Relaxed structures from a DFT study of interstitial C at the Σ5 (210)[001] symmetric tilt grain boundary in L12 Al3Sc

They can include metastable forms and reference structures, such as a clean host or a free molecule. Learned potentials proposed many of the starting structures, and made any amorphous part.

A bicrystal and its third vector (126 Al, 1 C and 42 Sc atoms), relaxed in r2SCAN:
169
Lattice="12.2598 0 0 0 9.1379 0.0002 0 0.0006 26.3993" pbc="T T T"
Al 2.044 1.533 0.212
Al 6.129 1.534 0.211
Al 10.214 1.533 0.212
Sc -0.001 8.477 0.868
Sc 4.085 8.476 0.868
Sc 8.173 8.476 0.868
Al 2.043 4.006 1.259
Al 6.129 4.003 1.258
Al 10.215 4.006 1.259
Al -0.001 2.269 1.923
Al 4.086 2.27 1.923
Al 8.172 2.27 1.923
Al 2.042 6.929 2.252
Al 6.129 6.932 2.253
Al 10.216 6.929 2.252
Al 2.043 0.463 2.859
Al 6.129 0.465 2.858
Al 10.216 0.463 2.859
Sc -0.001 5.029 2.961
Sc 4.086 5.03 2.959
Sc 8.172 5.03 2.959
Al -0.001 7.798 3.823
Al 4.086 7.799 3.825
Al 8.172 7.799 3.825
Al 2.043 3.205 3.876
Al 6.129 3.205 3.875
Al 10.215 3.205 3.876
Sc -0.001 1.392 4.739
Sc 4.086 1.391 4.74
Sc 8.172 1.391 4.74
Al 2.043 5.931 4.804
Al 6.129 5.931 4.804
Al 10.215 5.931 4.804
Al 2.043 8.691 5.638
Al 6.129 8.69 5.64
Al 10.215 8.691 5.638
Al -0.001 4.122 5.695
Al 4.087 4.121 5.692
Al 8.171 4.121 5.693
Al 2.043 2.294 6.592
Al 6.129 2.293 6.593
Al 10.215 2.294 6.592
Sc -0.001 6.864 6.594
Sc 4.087 6.862 6.592
Sc 8.171 6.862 6.592
Al -0.001 0.466 7.49
Al 4.085 0.466 7.494
Al 8.173 0.466 7.494
Al 2.043 5.036 7.546
Al 6.129 5.033 7.544
Al 10.215 5.036 7.546
Sc -0.001 3.196 8.444
Sc 4.088 3.195 8.441
Sc 8.17 3.195 8.441
Al 2.044 7.796 8.378
Al 6.129 7.797 8.385
Al 10.214 7.796 8.378
Al 2.044 1.38 9.307
Al 6.129 1.384 9.316
Al 10.214 1.38 9.307
Al -0.001 5.922 9.358
Al 4.089 5.925 9.359
Al 8.169 5.925 9.359
Sc -0.001 8.695 10.226
Sc 4.085 8.693 10.233
Sc 8.173 8.693 10.233
Al 2.045 4.121 10.323
Al 6.129 4.123 10.329
Al 10.213 4.122 10.323
Al 2.043 6.784 10.909
Al 6.129 6.795 10.939
Al 10.215 6.784 10.909
Al -0.001 2.322 11.266
Al 4.094 2.322 11.263
Al 8.164 2.322 11.263
Al 2.048 0.6 11.922
Al 6.129 0.593 11.936
Al 10.21 0.6 11.922
Sc -0.001 5.254 12.321
Sc 4.079 5.258 12.324
Sc 8.179 5.258 12.324
Al 2.064 3.073 12.964
Al 6.129 3.06 12.99
Al 10.194 3.073 12.964
Al 2.101 7.597 13.34
Al 10.156 7.597 13.34
Al 6.129 7.631 13.402
Sc -0.001 0.776 14.036
Sc 4.076 0.692 14.07
Sc 8.182 0.692 14.07
Al 6.129 5.167 14.449
Al 2.034 5.165 14.475
Al 10.224 5.165 14.475
Al -0.001 6.88 15.087
Al 4.077 6.888 15.119
Al 8.181 6.888 15.119
Al 2.077 2.296 15.441
Al 10.181 2.296 15.441
Al 6.129 2.237 15.455
C -0.001 8.726 15.934
Al 2.037 8.707 16.035
Al 10.221 8.707 16.035
Al 6.129 8.708 16.058
Sc -0.001 4.134 16.177
Sc 4.101 4.146 16.166
Sc 8.157 4.146 16.166
Al -0.001 1.355 16.992
Al 4.08 1.383 17.036
Al 8.178 1.383 17.036
Al 2.062 5.929 17.098
Al 10.196 5.929 17.098
Al 6.129 5.965 17.079
Sc 4.078 7.774 17.936
Sc 8.18 7.774 17.936
Al 2.057 3.219 18.013
Al 6.129 3.228 18.011
Al 10.201 3.219 18.013
Sc -0.001 7.737 17.962
Al 6.129 0.471 18.839
Al 2.054 0.469 18.862
Al 10.204 0.469 18.862
Al -0.001 5 18.915
Al 4.091 5.043 18.907
Al 8.167 5.043 18.907
Sc -0.001 2.271 19.795
Sc 4.09 2.298 19.806
Sc 8.168 2.298 19.806
Al 2.055 6.854 19.818
Al 6.129 6.866 19.802
Al 10.203 6.854 19.818
Al -0.001 8.68 20.714
Al 4.088 8.686 20.698
Al 8.17 8.686 20.698
Al 2.041 4.116 20.758
Al 6.129 4.126 20.758
Al 10.217 4.116 20.758
Al 2.042 1.357 21.591
Al 6.129 1.358 21.594
Al 10.216 1.357 21.591
Sc -0.001 5.955 21.654
Sc 4.09 5.956 21.665
Sc 8.168 5.956 21.665
Al 2.041 7.769 22.522
Al 6.129 7.773 22.52
Al 10.217 7.769 22.522
Al -0.001 3.221 22.571
Al 4.084 3.226 22.575
Al 8.174 3.226 22.575
Sc -0.001 0.457 23.437
Sc 4.084 0.458 23.432
Sc 8.173 0.458 23.432
Al 2.042 5.03 23.54
Al 6.129 5.032 23.542
Al 10.216 5.03 23.54
Al 2.042 2.356 24.147
Al 6.129 2.355 24.147
Al 10.216 2.356 24.147
Al -0.001 6.839 24.475
Al 4.085 6.84 24.476
Al 8.173 6.84 24.476
Al 2.043 8.576 25.138
Al 6.129 8.578 25.138
Al 10.215 8.576 25.138
Sc -0.001 3.908 25.53
Sc 4.085 3.91 25.527
Sc 8.172 3.91 25.527
Al 2.043 6.105 26.19
Al 6.129 6.108 26.193
Al 10.214 6.105 26.19

A bicrystal and its third vector (126 Al and 42 Sc atoms), relaxed in r2SCAN:
168
Lattice="12.2598 0 0 0 9.1379 0 0 0 26.3644" pbc="T T T"
Al 2.043 1.529 0.21
Al 6.13 1.529 0.21
Al 10.217 1.529 0.21
Sc 0 8.472 0.87
Sc 4.087 8.472 0.87
Sc 8.173 8.472 0.87
Al 2.043 4.001 1.26
Al 6.13 4.001 1.26
Al 10.217 4.001 1.26
Al 0 2.264 1.922
Al 4.087 2.264 1.922
Al 8.173 2.264 1.922
Al 2.043 6.92 2.251
Al 6.13 6.92 2.251
Al 10.217 6.92 2.251
Al 2.043 0.456 2.857
Al 6.13 0.456 2.857
Al 10.217 0.456 2.857
Sc 0 5.021 2.962
Sc 4.087 5.021 2.962
Sc 8.173 5.021 2.962
Al 0 7.789 3.824
Al 4.087 7.789 3.824
Al 8.173 7.789 3.824
Al 2.043 3.196 3.876
Al 6.13 3.196 3.876
Al 10.217 3.196 3.876
Sc 0 1.382 4.736
Sc 4.087 1.382 4.736
Sc 8.173 1.382 4.736
Al 2.043 5.922 4.804
Al 6.13 5.922 4.804
Al 10.217 5.922 4.804
Al 2.043 8.682 5.637
Al 6.13 8.682 5.637
Al 10.217 8.682 5.637
Al 0 4.112 5.695
Al 4.087 4.112 5.695
Al 8.173 4.112 5.695
Al 2.043 2.284 6.591
Al 6.13 2.284 6.591
Al 10.217 2.284 6.591
Sc 0 6.853 6.591
Sc 4.087 6.853 6.591
Sc 8.173 6.853 6.591
Al 0 0.457 7.487
Al 4.087 0.457 7.487
Al 8.173 0.457 7.487
Al 2.043 5.025 7.545
Al 6.13 5.025 7.545
Al 10.217 5.025 7.545
Sc 0 3.187 8.446
Sc 4.087 3.187 8.446
Sc 8.173 3.187 8.446
Al 2.043 7.785 8.378
Al 6.13 7.785 8.378
Al 10.217 7.785 8.378
Al 2.043 1.373 9.306
Al 6.13 1.373 9.306
Al 10.217 1.373 9.306
Al 0 5.918 9.358
Al 4.087 5.918 9.358
Al 8.173 5.918 9.358
Sc 0 8.686 10.22
Sc 4.087 8.686 10.22
Sc 8.173 8.686 10.22
Al 2.043 4.113 10.325
Al 6.13 4.113 10.325
Al 10.217 4.113 10.325
Al 2.043 6.787 10.931
Al 6.13 6.787 10.931
Al 10.217 6.787 10.931
Al 0 2.305 11.26
Al 4.087 2.305 11.26
Al 8.173 2.305 11.26
Al 2.043 0.568 11.922
Al 6.13 0.568 11.922
Al 10.217 0.568 11.922
Sc 0 5.235 12.312
Sc 4.087 5.235 12.312
Sc 8.173 5.235 12.312
Al 2.043 3.04 12.972
Al 6.13 3.04 12.972
Al 10.217 3.04 12.972
Al 2.043 7.609 13.392
Al 6.13 7.609 13.392
Al 10.217 7.609 13.392
Sc 0 0.666 14.052
Sc 4.087 0.666 14.052
Sc 8.173 0.666 14.052
Al 2.043 5.137 14.442
Al 6.13 5.137 14.442
Al 10.217 5.137 14.442
Al 0 6.874 15.104
Al 4.087 6.874 15.104
Al 8.173 6.874 15.104
Al 2.043 2.218 15.433
Al 6.13 2.218 15.433
Al 10.217 2.218 15.433
Al 2.043 8.682 16.04
Al 6.13 8.682 16.04
Al 10.217 8.682 16.04
Sc 0 4.117 16.144
Sc 4.087 4.117 16.144
Sc 8.173 4.117 16.144
Al 0 1.349 17.006
Al 4.087 1.349 17.006
Al 8.173 1.349 17.006
Al 2.043 5.942 17.058
Al 6.13 5.942 17.058
Al 10.217 5.942 17.058
Sc 0 7.756 17.919
Sc 4.087 7.756 17.919
Sc 8.173 7.756 17.919
Al 2.043 3.216 17.986
Al 6.13 3.216 17.986
Al 10.217 3.216 17.986
Al 2.043 0.456 18.82
Al 6.13 0.456 18.82
Al 10.217 0.456 18.82
Al 0 5.026 18.877
Al 4.087 5.026 18.877
Al 8.173 5.026 18.877
Sc 0 2.284 19.773
Sc 4.087 2.284 19.773
Sc 8.173 2.284 19.773
Al 2.043 6.853 19.773
Al 6.13 6.853 19.773
Al 10.217 6.853 19.773
Al 2.043 4.113 20.727
Al 6.13 4.113 20.727
Al 10.217 4.113 20.727
Al 0 8.681 20.67
Al 4.087 8.681 20.67
Al 8.173 8.681 20.67
Al 2.043 1.353 21.56
Al 6.13 1.353 21.56
Al 10.217 1.353 21.56
Sc 0 5.951 21.628
Sc 4.087 5.951 21.628
Sc 8.173 5.951 21.628
Al 0 3.22 22.54
Al 4.087 3.22 22.54
Al 8.173 3.22 22.54
Al 2.043 7.765 22.489
Al 6.13 7.765 22.489
Al 10.217 7.765 22.489
Sc 0 0.452 23.402
Sc 4.087 0.452 23.402
Sc 8.173 0.452 23.402
Al 2.043 5.024 23.507
Al 6.13 5.024 23.507
Al 10.217 5.024 23.507
Al 2.043 2.351 24.113
Al 6.13 2.351 24.113
Al 10.217 2.351 24.113
Al 0 6.833 24.442
Al 4.087 6.833 24.442
Al 8.173 6.833 24.442
Al 2.043 8.57 25.105
Al 6.13 8.57 25.105
Al 10.217 8.57 25.105
Sc 0 3.903 25.494
Sc 4.087 3.903 25.494
Sc 8.173 3.903 25.494
Al 2.043 6.098 26.154
Al 6.13 6.098 26.154
Al 10.217 6.098 26.154

A bicrystal and its third vector (42 Al, 1 C and 14 Sc atoms), relaxed in r2SCAN:
57
Lattice="4.0866 0 0 0 9.1379 0.0035 0 0.01 26.4585" pbc="T T T"
Al 2.044 1.516 0.222
Sc 0.001 8.458 0.872
Al 2.044 3.987 1.266
Al 0 2.255 1.932
Al 2.044 6.919 2.26
Al 2.044 0.45 2.866
Sc 0 5.018 2.968
Al 0 7.787 3.834
Al 2.044 3.193 3.884
Sc 0 1.379 4.755
Al 2.044 5.924 4.812
Al 0 4.11 5.704
Al 2.044 8.68 5.651
Al 2.044 2.28 6.606
Sc 0.001 6.852 6.605
Al 0.001 0.451 7.51
Al 2.044 5.026 7.562
Al 2.044 7.786 8.397
Sc 0.001 3.182 8.453
Al 2.044 1.366 9.326
Al 0.001 5.908 9.372
Al 2.044 4.113 10.348
Sc 0.001 8.684 10.262
Al 2.044 6.764 10.915
Al 0.001 2.327 11.285
Al 2.044 0.627 11.949
Sc 0.001 5.259 12.349
Al 2.044 3.095 13.002
Al 2.044 7.594 13.32
Sc 0.001 0.83 14.07
Al 2.044 5.211 14.528
Al 0.001 6.916 15.128
Al 2.044 2.354 15.497
C 0.001 8.748 15.957
Al 2.044 8.776 16.071
Sc 0.001 4.173 16.229
Al 0.001 1.374 17.026
Al 2.044 5.942 17.161
Sc 0.001 7.764 17.991
Al 2.044 3.229 18.063
Al 2.044 0.484 18.893
Al 0.001 5.028 18.974
Sc 0.001 2.289 19.848
Al 2.044 6.863 19.879
Al 2.044 4.123 20.816
Al 0.001 8.684 20.76
Al 2.044 1.36 21.643
Sc 0.001 5.959 21.728
Al 0.001 3.223 22.632
Al 2.044 7.773 22.584
Sc 0.001 0.459 23.491
Al 2.044 5.028 23.606
Al 2.044 2.352 24.209
Al 0.001 6.844 24.54
Al 2.044 8.584 25.2
Sc 0.001 3.91 25.593
Al 2.044 6.109 26.258

A bicrystal and its third vector (Al3Sc), relaxed in r2SCAN:
{"group": "Pbam", "cell": {"a": 9.138, "b": 26.387, "c": 4.087}, "sites": [["Al", "2b", 0, 0, 0.5], ["Al", "4g", 0.0023, 0.1771, 0], ["Al", "4g", 0.1024, 0.605, 0], ["Al", "4g", 0.2, 0.966, 0], ["Al", "4h", 0.0068, 0.6647, 0.5], ["Al", "4h", 0.0827, 0.2419, 0.5], ["Al", "4h", 0.0997, 0.897, 0.5], ["Al", "4h", 0.1019, 0.4322, 0.5], ["Al", "4h", 0.188, 0.7978, 0.5], ["Al", "4h", 0.2001, 0.5362, 0.5], ["Al", "4h", 0.2004, 0.1417, 0.5], ["Sc", "2c", 0, 0.5, 0], ["Sc", "4g", 0.0987, 0.0703, 0], ["Sc", "4g", 0.1769, 0.7171, 0], ["Sc", "4g", 0.2008, 0.3625, 0]]}
